Relaxed structures from a DFT study of these cases:
- an O vacancy with added H near the interface of amorphous Al2O3 on amorphous InGa3Zn2O8
- an O vacancy near the interface of amorphous Al2O3 on amorphous InGa3Zn2O8

They can include metastable forms and reference structures, such as a clean host or a free molecule. Learned potentials proposed many of the starting structures, and made any amorphous part.

A periodic cell (Al52Ga30HIn10O157Zn20, charge +3), relaxed in r2SCAN:
270
Lattice="11 0 0 0 11 0 0 0 25.3497" pbc="T T T"
Ga 8.288 3.914 0.249
O 7.86 9.381 0.208
O 0.292 9.897 0.302
In 2.534 3.845 0.383
O 5.501 7.117 0.437
Zn 7.511 0.325 0.654
Zn 3.656 0.627 0.694
Ga 5.526 5.217 0.931
Ga 9.575 9.097 0.931
Ga 3.416 7.279 1.014
O 8.89 5.489 1.082
O 5.875 3.226 1.168
O 3.665 5.406 1.162
O 1.508 7.704 1.219
In 10.956 6.181 1.266
O 8.975 2.84 1.608
O 3.036 2.263 1.659
Zn 10.913 2.875 1.681
O 0.384 1.005 1.77
O 3.29 10.076 1.754
Zn 1.444 9.65 1.925
O 8.966 10.559 2.129
O 6.243 0.369 2.159
O 0.72 4.468 2.342
O 9.819 7.786 2.321
Ga 6.006 2.115 2.6
Zn 8.241 6.396 2.714
O 5.969 5.537 2.769
O 3.933 7.762 2.775
O 7.181 8.007 2.966
Ga 10.284 0.38 3.125
Zn 8.666 3.658 3.283
Ga 2.784 1.999 3.438
Ga 5.6 7.285 3.423
In 7.256 10.008 3.424
Ga 3.845 9.866 3.475
O 0.337 9.815 3.593
O 4.607 2.567 3.836
Zn 4.706 4.606 3.871
O 0.873 6.712 3.885
O 7.225 2.461 3.952
Ga 10.631 8.065 3.969
Ga 1.204 4.807 4.085
O 2.852 0.343 4.157
O 9.945 1.82 4.271
O 8.666 5.251 4.271
Zn 2.718 7.129 4.279
O 5.412 9.714 4.412
O 1.708 2.937 4.561
O 3.051 5.219 4.689
O 2.937 8.883 5.022
O 8.54 10.657 4.968
Zn 1.566 10.301 5.097
Ga 8.244 1.502 5.202
O 5.196 7.183 5.239
Ga 5.422 2.468 5.538
O 5.829 4.279 5.622
O 9.94 7.997 5.641
Zn 10.665 2.861 5.814
O 0.446 4.668 5.828
Ga 4.582 8.799 5.997
O 6.581 1.177 6.15
In 7.747 4.982 6.16
O 8.7 2.858 6.483
In 2.371 3.864 6.523
Zn 4.738 5.825 6.479
Zn 10.633 6.293 6.579
O 3.967 2.413 6.71
In 8.994 9.541 6.707
O 0.509 10.298 6.668
O 4.446 10.395 7.009
O 6.979 9.13 7.266
O 0.876 2.389 7.406
O 1.228 7.055 7.387
Ga 6.225 10.795 7.356
O 9.066 5.732 7.492
Zn 1.591 0.579 7.58
Ga 0.729 8.735 7.726
O 3.539 5.071 7.796
O 6.237 5.948 7.754
O 4.141 7.97 7.825
O 8.731 0.247 8.138
Ga 4.361 1.868 8.41
In 7.933 2.218 8.419
O 9.995 8.827 8.467
Zn 2.704 6.675 8.637
O 6.036 1.118 8.71
Ga 3.769 9.705 8.679
In 6.094 7.774 8.85
O 3.04 0.708 8.879
O 1.939 9.449 8.876
Ga 5.409 4.783 9.035
Ga 0.248 2.637 9.149
O 7.067 3.928 9.233
Zn 8.685 5.095 9.265
O 9.554 3.169 9.547
O 4.42 3.229 9.647
O 5.347 9.63 9.69
O 1.469 3.88 9.764
Ga 9.446 10.931 9.839
O 0.079 0.882 9.879
Ga 9.405 7.881 9.928
O 4.956 6.204 10.168
O 10.021 6.209 10.25
O 7.656 7.379 10.188
Zn 1.704 10.922 10.261
Zn 6.185 0.183 10.512
O 1.992 6.803 10.549
O 8.083 0.936 10.726
Ga 2.933 3.23 10.692
O 9.792 9.456 10.991
In 0.612 5.321 11.14
O 2.787 9.758 11.302
O 2.354 1.672 11.485
In 9.023 2.645 11.639
Ga 2.127 8.164 11.777
Ga 4.413 6.04 11.896
Zn 7.562 6.409 11.919
O 3.353 4.465 12.028
O 5.208 0.809 12.118
O 0.025 3.423 12.097
O 8.453 4.649 12.15
Zn 3.445 0.144 12.428
Ga 0.916 1.608 12.704
O 3.534 7.439 12.81
Ga 9.873 9.124 12.821
O 5.915 5.741 12.929
O 10.099 1.209 13.024
O 8.28 8.101 12.983
O 0.574 8.276 12.968
O 0.629 5.652 13.296
Ga 6.358 1.172 13.433
O 1.766 0.096 13.508
O 7.485 2.558 13.489
Zn 3.255 3.818 13.731
Al 0.229 4.053 13.842
Al 8.145 4.209 13.808
O 1.524 2.806 14.021
Al 0.6 7.078 14.31
Ga 7.223 8.795 14.296
O 6.734 10.585 14.309
O 9.747 9.987 14.466
O 9.671 3.83 14.594
Al 3.687 7.552 14.595
O 7.718 5.671 14.739
Ga 9.757 0.86 14.821
Al 5.886 5.816 14.759
O 4.089 5.782 14.897
O 5.781 7.691 14.952
O 3.386 9.312 15.059
Al 2.038 10.536 15.128
H 4.416 1.099 15.288
O 5.316 1.524 15.27
O 2.053 6.966 15.259
O 10.26 7.382 15.421
O 3.292 3.554 15.619
O 0.891 4.359 15.831
Al 1.621 2.552 15.883
Al 2.555 5.328 15.901
O 2.585 1.021 15.964
O 10.814 1.916 16.013
Al 8.663 6.651 15.953
O 8.115 8.451 15.985
Al 10.021 9.083 16.047
Al 6.594 0.202 16.099
O 8.372 0.542 16.058
O 5.991 4.293 16.102
O 0.728 9.792 16.076
Al 4.817 3.034 16.342
Al 10.034 3.692 16.398
O 5.722 9.797 16.601
Al 4.065 9.353 16.715
O 8.306 3.064 16.849
O 9.231 5.274 16.911
Al 6.304 8.086 16.909
O 7.058 6.442 17.116
Al 7.449 4.603 17.182
O 4.345 7.694 17.188
Al 8.262 1.508 17.562
O 2.736 5.394 17.641
O 2.977 10.253 17.621
O 6.606 1.001 17.78
O 4.373 2.214 17.782
O 1.732 2.615 17.788
Al 1.257 9.675 17.81
Al 2.857 1.082 17.986
O 10.306 9.175 18.07
O 10.516 3.524 18.206
O 1.583 8.003 18.247
Al 3.084 7.036 18.289
Al 1.393 4.388 18.425
O 6.914 8.468 18.533
O 1.034 0.275 18.584
O 9.512 0.941 18.617
Al 0.107 1.866 18.553
O 0.312 5.768 18.603
Al 9.63 5.092 18.916
O 7.654 4.793 18.977
Al 7.426 6.797 18.976
Al 10.927 7.45 18.984
O 9.173 6.903 19.062
Al 5.354 1.542 19.156
Al 9.591 10.301 19.356
O 3.631 0.838 19.648
O 4.734 9.162 19.743
Al 6.446 9.648 19.802
O 3.583 6.748 19.929
O 6.187 2.847 20.133
O 2.015 4.245 20.13
O 6.106 6.382 20.099
O 8.157 9.996 20.219
O 6.082 0.395 20.344
O 0.622 1.928 20.264
Al 1.068 0.181 20.502
Al 6.296 4.627 20.497
O 2.094 9.718 20.526
O 9.923 4.752 20.649
O 0.3 7.494 20.716
Al 3.777 10.305 20.672
O 10.537 10.371 20.81
Al 3.064 5.443 20.943
Al 5.005 7.652 20.883
Al 1.419 3.032 21.3
O 4.51 4.505 21.372
O 6.457 8.697 21.435
Al 6.809 1.675 21.48
Al 0.159 5.829 21.574
Al 1.8 8.165 21.587
O 8.454 2.372 21.932
O 3.616 8.386 21.947
Al 7.833 9.639 21.941
O 7.328 4.865 21.996
O 1.911 6.25 22.006
Al 9.008 4.225 22.096
O 1.149 0.406 22.285
O 2.788 2.436 22.274
O 0.485 3.978 22.413
O 4.07 10.985 22.395
Al 4.288 3.29 22.618
Al 10.753 10.221 22.642
O 7.173 0.136 22.731
O 5.765 2.358 22.799
O 9.873 5.975 22.823
O 5.18 6.632 22.847
O 9.256 9.075 22.793
Al 2.626 0.807 23.05
O 0.918 8.851 23.074
Al 6.641 5.819 23.33
Al 4.272 7.983 23.516
Al 5.51 10.873 23.471
Al 8.812 1.743 23.566
Al 9.345 7.456 23.575
O 10.115 0.566 23.916
O 9.349 3.603 23.946
O 7.639 7.15 23.97
Al 0.112 3.984 24.099
O 5.49 9.193 24.078
O 4.162 3.496 24.373
O 2.215 0.524 24.705
Al 5.796 2.599 24.727
O 6.653 4.629 24.721
O 2.953 7.962 24.657
Al 1.128 8.378 24.811
O 5.211 0.869 24.899
O 7.601 1.956 24.858
O 0.972 5.184 25.02
O 10.347 7.695 25.013
Al 6.656 8.225 25.023
O 0.645 2.612 25.093
Al 0.516 0.751 25.263

A periodic cell (Al52Ga30HIn10O157Zn20, charge +3), relaxed in r2SCAN:
270
Lattice="11 0 0 0 11 0 0 0 25.3497" pbc="T T T"
O 7.846 9.364 0.216
Ga 8.315 3.895 0.267
O 0.292 9.899 0.302
In 2.546 3.863 0.403
Zn 7.485 0.306 0.644
O 5.564 7.157 0.618
Zn 3.648 0.617 0.695
Ga 9.573 9.098 0.919
Ga 5.541 5.223 0.969
Ga 3.447 7.308 1.038
O 8.927 5.466 1.102
O 5.839 3.198 1.188
O 3.68 5.428 1.171
In 10.972 6.189 1.245
O 1.519 7.71 1.227
O 8.989 2.803 1.609
O 3.01 2.249 1.659
Zn 10.931 2.873 1.668
O 0.376 0.998 1.783
O 3.291 10.056 1.757
Zn 1.436 9.66 1.929
O 8.953 10.552 2.122
O 6.229 0.353 2.168
O 0.739 4.471 2.316
O 9.82 7.787 2.306
Ga 5.991 2.098 2.616
Zn 8.253 6.369 2.714
O 5.971 5.506 2.823
O 3.935 7.76 2.83
Ga 10.253 0.385 3.128
O 7.224 7.955 3.124
Zn 8.689 3.598 3.292
Ga 2.763 1.975 3.435
In 7.241 9.984 3.412
Ga 5.604 7.257 3.481
Ga 3.84 9.825 3.482
O 0.32 9.821 3.596
O 4.582 2.552 3.841
Zn 4.676 4.59 3.888
O 0.853 6.714 3.909
O 7.203 2.457 3.974
Ga 10.619 8.072 3.954
Ga 1.174 4.8 4.066
O 2.857 0.318 4.157
O 9.897 1.827 4.287
O 8.698 5.206 4.26
Zn 2.707 7.112 4.314
O 5.404 9.669 4.425
O 1.666 2.909 4.548
O 3.009 5.192 4.66
O 8.533 10.652 4.939
O 2.924 8.863 5.07
Zn 1.56 10.288 5.09
Ga 8.203 1.483 5.237
O 5.173 7.134 5.309
Ga 5.399 2.441 5.534
O 9.939 8.006 5.641
O 5.807 4.255 5.654
Zn 10.644 2.838 5.811
O 0.393 4.656 5.801
Ga 4.584 8.781 6.02
O 6.531 1.12 6.12
In 7.748 4.925 6.109
O 8.641 2.85 6.539
In 2.335 3.857 6.482
Zn 10.612 6.29 6.537
Zn 4.733 5.768 6.573
O 3.935 2.4 6.697
In 8.946 9.521 6.66
O 0.507 10.338 6.662
O 4.446 10.376 7.045
O 6.952 9.098 7.263
O 0.87 2.377 7.384
Ga 6.232 10.79 7.395
Zn 1.66 0.585 7.549
O 9.019 5.754 7.453
O 1.117 7.091 7.459
Ga 0.702 8.796 7.725
O 3.385 5.094 7.752
O 6.234 5.835 7.863
O 4.139 7.947 7.883
O 8.683 0.25 8.021
Ga 4.368 1.903 8.394
In 7.953 2.213 8.519
O 9.961 8.969 8.535
Zn 2.641 6.671 8.627
O 6.046 1.168 8.712
Ga 3.78 9.692 8.713
O 3.052 0.76 8.899
In 6.093 7.759 8.853
O 1.94 9.494 8.856
Ga 0.281 2.603 9.13
Ga 5.556 4.772 9.244
Zn 8.795 5.079 9.214
O 9.605 3.158 9.568
O 4.446 3.273 9.634
O 7.182 3.934 9.598
O 5.387 9.657 9.678
Ga 9.509 10.791 9.658
O 0.078 0.846 9.839
O 1.472 3.854 9.788
Ga 9.431 7.889 9.97
O 10.072 6.219 10.201
O 7.664 7.453 10.203
O 5.015 6.223 10.263
Zn 1.733 10.947 10.268
Zn 6.213 0.194 10.536
O 8.153 0.855 10.579
O 2.029 6.795 10.583
Ga 2.954 3.221 10.683
O 9.842 9.445 11.014
In 0.63 5.311 11.143
O 2.83 9.756 11.274
H 7.639 4.423 11.408
O 2.368 1.669 11.491
In 9.145 2.393 11.643
Ga 2.135 8.184 11.796
O 3.352 4.447 12.036
O 8.316 4.768 12.031
Ga 4.361 6.055 11.954
Zn 7.402 6.697 11.993
O 5.245 0.859 12.11
O 10.95 3.428 12.118
Zn 3.523 0.114 12.436
Ga 0.976 1.539 12.744
O 3.53 7.47 12.846
Ga 9.904 9.162 12.839
O 5.906 5.753 12.941
O 10.174 1.091 13.042
O 8.291 8.156 13.008
O 0.59 8.287 12.98
O 7.564 2.589 13.224
O 0.595 5.655 13.28
O 1.846 0.057 13.507
Ga 6.318 1.256 13.508
Zn 3.263 3.709 13.702
Al 8.118 4.223 13.748
Al 0.225 4.054 13.865
O 1.506 2.786 14.005
Al 0.605 7.077 14.313
Ga 7.241 8.855 14.334
O 6.795 10.612 14.258
O 9.627 3.846 14.546
O 9.748 9.965 14.501
Al 3.697 7.573 14.643
O 7.735 5.695 14.675
Al 5.891 5.823 14.795
Ga 9.761 0.82 14.864
O 4.101 5.806 14.901
O 5.807 7.706 14.948
O 3.401 9.328 15.073
O 5.601 1.626 15.215
Al 2.065 10.546 15.154
O 2.054 6.96 15.257
O 10.264 7.371 15.423
O 3.304 3.537 15.577
O 0.876 4.364 15.76
Al 1.592 2.573 15.884
Al 2.581 5.307 15.855
Al 8.659 6.647 15.931
O 2.455 1.033 16.02
O 10.773 1.956 15.992
O 8.129 8.443 16.002
Al 6.554 0.289 16.05
O 8.371 0.536 16.077
O 5.988 4.316 16.051
Al 10.03 9.064 16.079
O 0.734 9.786 16.071
Al 4.877 2.935 16.196
Al 9.979 3.681 16.384
O 5.761 9.822 16.57
Al 4.101 9.406 16.715
O 8.268 3.059 16.853
O 9.203 5.267 16.891
Al 6.329 8.111 16.884
O 7.041 6.446 17.093
O 4.332 7.723 17.147
Al 7.413 4.603 17.18
Al 8.249 1.5 17.575
O 2.705 5.399 17.595
O 2.991 10.28 17.623
O 4.399 2.214 17.695
O 6.614 0.97 17.834
O 1.713 2.66 17.785
Al 1.27 9.706 17.797
Al 2.858 1.131 17.918
O 10.284 9.187 18.06
O 10.491 3.537 18.189
Al 3.044 7.047 18.205
O 1.561 8.03 18.231
Al 1.385 4.41 18.418
O 6.896 8.468 18.532
O 1.021 0.285 18.588
O 9.517 0.963 18.623
Al 0.106 1.888 18.565
O 0.297 5.785 18.589
Al 9.617 5.102 18.902
O 7.631 4.817 18.972
Al 7.409 6.795 18.969
O 9.159 6.914 19.05
Al 10.913 7.471 18.973
Al 5.347 1.595 19.117
Al 9.592 10.323 19.352
O 3.595 0.952 19.607
O 4.709 9.246 19.663
O 3.563 6.76 19.836
Al 6.443 9.707 19.754
O 6.181 2.863 20.138
O 2.015 4.263 20.116
O 6.077 6.4 20.101
O 8.133 10.072 20.21
O 0.623 1.942 20.268
O 5.968 0.409 20.365
Al 1.08 0.191 20.5
Al 6.271 4.646 20.521
O 9.912 4.764 20.634
O 2.171 9.767 20.568
Al 3.838 10.463 20.605
O 0.307 7.522 20.7
Al 4.95 7.74 20.688
O 10.556 10.351 20.794
Al 3.063 5.479 20.906
Al 1.433 3.047 21.293
O 4.499 4.544 21.367
O 6.421 8.7 21.369
Al 6.771 1.683 21.499
Al 0.153 5.846 21.554
Al 1.825 8.181 21.573
O 8.436 2.365 21.939
O 3.668 8.23 21.918
Al 7.796 9.634 21.921
O 7.328 4.87 22.009
O 1.899 6.253 21.976
Al 9.012 4.223 22.086
O 1.129 0.431 22.287
O 2.797 2.452 22.277
O 0.471 3.976 22.398
O 4.053 10.969 22.391
Al 4.28 3.342 22.642
Al 10.748 10.222 22.631
O 7.12 0.119 22.712
O 5.757 2.404 22.812
O 9.874 5.982 22.808
O 9.235 9.075 22.765
Al 2.617 0.815 23.047
O 0.933 8.861 23.065
O 5.129 6.434 23.22
Al 6.676 5.763 23.405
Al 4.275 7.895 23.514
Al 5.483 10.818 23.476
Al 8.818 1.754 23.574
Al 9.348 7.462 23.564
O 10.104 0.556 23.918
O 9.355 3.599 23.947
O 7.658 7.13 23.991
Al 0.125 3.974 24.089
O 5.49 9.134 24.056
O 4.156 3.479 24.403
O 2.212 0.517 24.703
Al 5.788 2.58 24.742
O 2.967 7.989 24.673
O 6.702 4.596 24.795
Al 1.147 8.391 24.81
O 5.21 0.837 24.894
O 7.597 1.935 24.861
O 0.985 5.178 25.006
O 10.359 7.703 24.997
Al 6.649 8.192 25.033
O 0.641 2.603 25.09
Al 0.512 0.748 25.261

A periodic cell (Al52Ga30HIn10O157Zn20, charge +1), relaxed in r2SCAN:
270
Lattice="11 0 0 0 11 0 0 0 25.3497" pbc="T T T"
Ga 8.36 3.896 0.228
O 7.865 9.37 0.221
O 0.281 9.896 0.281
In 2.518 3.893 0.423
Zn 7.546 0.32 0.715
Zn 3.603 0.669 0.675
O 5.607 7.183 0.727
Ga 9.582 9.084 0.925
Ga 5.542 5.227 0.963
Ga 3.433 7.329 1.006
O 5.791 3.186 1.21
O 3.682 5.457 1.161
O 8.935 5.458 1.153
In 10.971 6.18 1.241
O 1.509 7.712 1.197
O 8.976 2.815 1.613
O 2.99 2.285 1.673
Zn 10.923 2.869 1.684
O 3.288 10.099 1.728
O 0.357 0.986 1.752
Zn 1.44 9.685 1.895
O 8.97 10.545 2.14
O 6.261 0.347 2.187
O 0.769 4.464 2.334
O 9.854 7.786 2.323
Ga 6.024 2.091 2.627
O 5.997 5.503 2.807
Zn 8.286 6.402 2.755
O 3.918 7.813 2.786
Ga 10.281 0.38 3.138
O 7.243 7.992 3.121
Zn 8.68 3.672 3.271
Ga 5.606 7.279 3.341
Ga 2.809 2.009 3.453
Ga 3.843 9.863 3.451
In 7.274 10.009 3.477
O 0.359 9.823 3.581
O 4.633 2.537 3.878
Zn 4.752 4.572 3.9
O 0.933 6.717 3.904
O 7.262 2.451 3.957
Ga 10.688 8.068 3.959
O 2.852 0.344 4.131
Ga 1.251 4.811 4.085
O 9.998 1.845 4.273
O 8.72 5.24 4.296
Zn 2.783 7.138 4.337
O 5.404 9.786 4.413
O 1.742 2.94 4.585
O 3.094 5.207 4.688
O 2.935 8.92 5.045
O 8.623 10.684 4.952
Zn 1.569 10.338 5.093
Ga 8.303 1.528 5.216
O 5.136 7.233 5.172
Ga 5.478 2.458 5.577
O 5.892 4.27 5.625
O 10.03 8.02 5.647
Zn 10.729 2.873 5.836
O 0.518 4.683 5.843
Ga 4.602 8.871 5.983
O 6.659 1.188 6.179
In 7.809 4.996 6.192
Zn 4.797 5.858 6.409
O 8.772 2.873 6.499
In 2.439 3.865 6.536
Zn 10.747 6.331 6.57
In 9.105 9.585 6.707
O 0.529 10.328 6.664
O 4.047 2.443 6.769
O 4.522 10.463 7.016
O 7.071 9.179 7.215
O 0.962 2.399 7.429
O 1.336 7.071 7.438
Ga 6.298 10.827 7.424
O 9.177 5.772 7.472
Zn 1.653 0.565 7.646
O 6.309 6.014 7.655
Ga 0.843 8.762 7.719
O 3.638 5.095 7.759
O 4.201 8.06 7.8
O 8.822 0.253 8.129
Ga 4.456 1.948 8.493
In 8.011 2.228 8.454
O 10.127 8.867 8.485
Zn 2.866 6.72 8.681
Ga 3.862 9.793 8.703
O 6.122 1.172 8.755
In 6.175 7.837 8.759
O 2.01 9.611 8.812
O 3.151 0.774 8.922
Ga 5.433 4.847 8.943
O 7.116 4.005 9.109
Ga 0.355 2.694 9.176
Zn 8.784 5.126 9.212
O 9.643 3.235 9.51
O 5.488 9.705 9.648
O 4.497 3.322 9.714
O 1.568 3.943 9.788
Ga 9.547 10.929 9.831
O 0.158 0.923 9.885
Ga 9.541 7.901 9.917
O 4.85 6.317 9.963
O 7.792 7.381 9.964
Zn 1.84 0.052 10.314
O 10.036 6.207 10.411
Zn 6.282 0.232 10.639
O 8.194 1.019 10.635
O 2.025 6.978 10.558
Ga 3.03 3.355 10.814
O 9.797 9.464 11.028
In 0.773 5.388 11.182
O 2.924 9.807 11.264
O 2.399 1.752 11.499
In 9.168 2.628 11.593
Zn 7.857 6.335 11.635
Ga 4.412 6.354 11.75
Ga 2.161 8.292 11.862
O 3.313 4.773 12.002
O 5.257 0.933 12.099
O 0.04 3.465 12.091
O 8.217 4.47 12.099
O 6.09 6.776 12.427
Zn 3.558 0.171 12.47
Ga 0.978 1.599 12.74
O 3.507 7.511 12.922
Ga 9.851 9.038 12.87
O 10.122 1.193 13.014
O 8.529 7.753 12.981
O 0.629 8.302 13.008
Ga 5.494 2.271 13.321
O 0.616 5.639 13.289
O 1.822 0.05 13.464
Ga 6.753 8.175 13.489
O 7.421 2.611 13.747
Zn 3.987 4.024 13.684
O 6.644 9.961 13.667
Al 8.129 4.273 13.808
Al 0.263 4.038 13.878
O 1.462 2.757 14.05
Al 0.716 7.044 14.289
O 9.811 9.91 14.512
H 7.537 2.144 14.597
O 9.64 3.892 14.589
Al 3.772 7.5 14.746
Ga 9.749 0.75 14.787
O 7.541 5.616 14.755
O 4.232 5.664 14.909
O 3.417 9.312 15.038
O 5.47 1.388 15.082
O 5.79 7.595 15.059
Al 2.053 10.483 15.098
Al 6.467 10.881 15.12
O 2.14 6.813 15.245
O 10.383 7.227 15.403
O 3.276 3.465 15.633
Al 5.885 5.795 15.586
O 8.067 0.538 15.72
Al 1.617 2.517 15.844
O 0.844 4.298 15.841
Al 8.771 6.529 15.805
Al 2.569 5.153 15.87
O 2.414 0.938 16.032
O 10.697 1.855 16.006
O 8.325 8.247 16.103
Al 10.069 8.921 16.053
O 0.78 9.655 16.057
Al 4.796 2.692 16.169
Al 9.944 3.567 16.409
O 5.908 4.103 16.359
O 5.821 9.841 16.394
Al 6.637 8.249 16.692
Al 4.156 9.381 16.668
O 8.208 2.86 16.93
O 9.073 5.155 16.893
O 4.155 7.662 16.991
O 6.798 6.367 17.108
Al 7.404 4.398 17.324
Al 8.046 1.196 17.423
O 2.672 5.331 17.611
O 4.431 1.972 17.69
O 3.044 10.194 17.655
O 1.683 2.579 17.774
Al 1.306 9.626 17.777
Al 2.822 1.024 17.928
O 10.296 9.097 18.062
O 10.441 3.467 18.201
Al 2.999 6.997 18.154
O 1.522 7.954 18.231
O 6.644 0.593 18.291
O 9.47 0.769 18.395
Al 1.325 4.339 18.38
O 6.917 8.54 18.422
Al 0.044 1.787 18.479
O 1.034 0.213 18.556
O 0.228 5.723 18.578
Al 7.348 6.84 18.899
Al 10.873 7.426 18.946
O 7.613 4.778 19.042
Al 9.568 5.056 18.953
O 9.099 6.87 19.029
Al 5.261 1.556 19.224
Al 9.56 10.229 19.317
Al 6.482 10.06 19.377
O 3.52 0.93 19.678
O 4.838 9.347 19.667
O 3.575 6.796 19.787
O 6.087 2.913 20.128
O 1.992 4.246 20.087
O 6.07 6.438 20.062
O 0.574 1.899 20.212
O 8.072 10.044 20.202
Al 1.092 0.157 20.46
Al 6.249 4.701 20.524
O 5.859 0.464 20.607
O 2.197 9.735 20.568
O 9.877 4.715 20.672
O 0.286 7.496 20.667
Al 5.021 7.826 20.653
O 10.546 10.326 20.743
Al 3.875 10.452 20.68
Al 3.048 5.498 20.838
Al 1.392 3.018 21.248
O 4.477 4.597 21.386
Al 6.686 1.818 21.49
Al 0.139 5.831 21.543
Al 1.827 8.152 21.536
O 6.369 8.562 21.619
O 1.897 6.253 21.934
O 3.69 8.212 21.887
Al 7.715 9.567 21.885
O 8.361 2.348 21.976
O 7.285 4.884 22.027
Al 8.971 4.216 22.152
O 1.112 0.41 22.252
O 2.779 2.45 22.251
O 0.491 3.973 22.392
O 4.022 10.934 22.474
Al 10.727 10.181 22.579
Al 4.226 3.389 22.663
O 9.205 9.056 22.709
O 7.209 0.1 22.844
O 5.719 2.455 22.842
O 9.872 6.036 22.77
Al 2.582 0.822 23.04
O 0.918 8.836 23.032
Al 6.657 5.766 23.445
O 5.081 6.389 23.417
Al 8.544 1.36 23.469
Al 4.291 7.91 23.492
Al 5.477 10.804 23.528
Al 9.326 7.474 23.552
O 10.049 0.477 23.866
O 9.326 3.769 23.949
O 7.658 7.11 24.048
Al 0.092 3.967 24.075
O 5.461 9.143 24.148
O 4.109 3.485 24.423
O 2.959 8.012 24.644
O 2.162 0.547 24.692
Al 5.767 2.6 24.771
O 6.69 4.573 24.824
Al 1.132 8.388 24.782
O 5.181 0.866 24.903
O 7.592 1.913 24.87
O 0.973 5.167 25
O 10.345 7.703 24.989
O 0.57 2.596 25.084
Al 6.652 8.193 25.072
Al 0.454 0.75 25.231
